Relaxed surfaces of MgPd2In2 (P-3m1)

Miller indices refer to the conventional cell with roughly a = 4.5 Å, c = 5.5 Å. A slab's termination, or an adsorbate's site, needn't be the most stable one. Unless it was free, the lattice is the bulk crystal's, which may come from another functional.

A (0001) slab (4 In, 2 Mg and 4 Pd atoms), relaxed in RPBE:
10
Lattice="4.606 0 0 -2.303 3.9889 0 0 0 23.8499" pbc="T T F"
In 0 2.659 7.212
Pd 2.303 1.33 8.266
Mg 0 0 9.117
Pd 0 2.659 10.031
In 2.303 1.33 11.04
In 0 2.659 12.81
Pd 2.303 1.33 13.819
Mg 0 0 14.733
Pd 0 2.659 15.584
In 2.303 1.33 16.638

A (0001) slab with H added as an adsorbate (1 H, 12 In, 6 Mg and 12 Pd atoms), relaxed in RPBE with the first 15 atoms held:
31
Lattice="0 7.9778 0 -6.909 3.9889 0 0 0 23.8499" pbc="T T F"
In -4.606 2.659 5.962
In 0 2.659 5.962
In -2.303 6.648 5.962
Pd -2.303 1.33 7.016
Pd -4.606 5.319 7.016
Pd 0 5.319 7.016
Mg 0 0 7.867
Mg -2.303 3.989 7.867
Mg -4.606 7.978 7.867
Pd -4.606 2.659 8.781
Pd 0 2.659 8.781
Pd -2.303 6.648 8.781
In -2.303 1.33 9.79
In -4.606 5.319 9.79
In 0 5.319 9.79
In -4.607 2.659 11.57
In -0.006 2.654 11.563
In -2.3 6.643 11.563
Pd -4.608 5.321 12.56
Pd -6.898 9.3 12.568
Pd -2.318 9.3 12.568
Mg -2.322 3.972 13.452
Mg -4.608 7.973 13.474
Mg -6.893 11.949 13.453
Pd -0.002 2.642 14.34
Pd -2.307 6.63 14.34
Pd -4.608 10.611 14.404
In -0.089 5.257 15.371
In -4.609 5.41 15.383
In -2.218 9.245 15.371
H -4.6 3.234 15.967

A (0001) slab with H added as an adsorbate (1 H, 12 In, 6 Mg and 12 Pd atoms), relaxed in RPBE with the first 15 atoms held:
31
Lattice="0 7.9778 0 -6.909 3.9889 0 0 0 23.8499" pbc="T T F"
In -4.606 2.659 5.962
In 0 2.659 5.962
In -2.303 6.648 5.962
Pd -2.303 1.33 7.016
Pd -4.606 5.319 7.016
Pd 0 5.319 7.016
Mg 0 0 7.867
Mg -2.303 3.989 7.867
Mg -4.606 7.978 7.867
Pd -4.606 2.659 8.781
Pd 0 2.659 8.781
Pd -2.303 6.648 8.781
In -2.303 1.33 9.79
In -4.606 5.319 9.79
In 0 5.319 9.79
In -2.308 6.645 11.549
In -4.605 2.67 11.551
In -6.9 6.644 11.551
Pd -2.302 1.33 12.549
Pd -6.908 9.308 12.549
Pd -4.605 5.319 12.686
Mg -6.894 3.998 13.522
Mg -2.315 3.996 13.516
Mg -4.606 7.964 13.516
Pd -0.023 2.671 14.309
Pd -2.276 6.664 14.307
Pd -4.607 10.611 14.309
In -0.002 5.316 15.378
In -2.306 9.307 15.378
In -4.596 5.324 15.483
H -4.588 5.329 17.233

A (0001) slab with CO added as an adsorbate (1 C, 12 In, 6 Mg, 1 O and 12 Pd atoms), relaxed in RPBE with the first 15 atoms held:
32
Lattice="0 7.9778 0 -6.909 3.9889 0 0 0 23.8499" pbc="T T F"
In -4.606 2.659 5.962
In 0 2.659 5.962
In -2.303 6.648 5.962
Pd -2.303 1.33 7.016
Pd -4.606 5.319 7.016
Pd 0 5.319 7.016
Mg 0 0 7.867
Mg -2.303 3.989 7.867
Mg -4.606 7.978 7.867
Pd -4.606 2.659 8.781
Pd 0 2.659 8.781
Pd -2.303 6.648 8.781
In -2.303 1.33 9.79
In -4.606 5.319 9.79
In 0 5.319 9.79
In -4.594 2.653 11.588
In -6.899 6.642 11.551
In -2.293 6.642 11.551
Pd -2.294 1.324 12.59
Pd -4.593 5.304 12.588
Pd -6.891 9.304 12.588
Mg -6.853 3.957 13.421
Mg -2.328 3.958 13.418
Mg -4.591 8.015 13.418
Pd -6.892 6.641 14.304
Pd -2.288 6.637 14.304
Pd -4.585 2.647 14.478
In -2.019 1.166 15.394
In -0.244 5.16 15.392
In -4.591 5.609 15.392
C -4.572 2.64 16.416
O -4.56 2.633 17.581
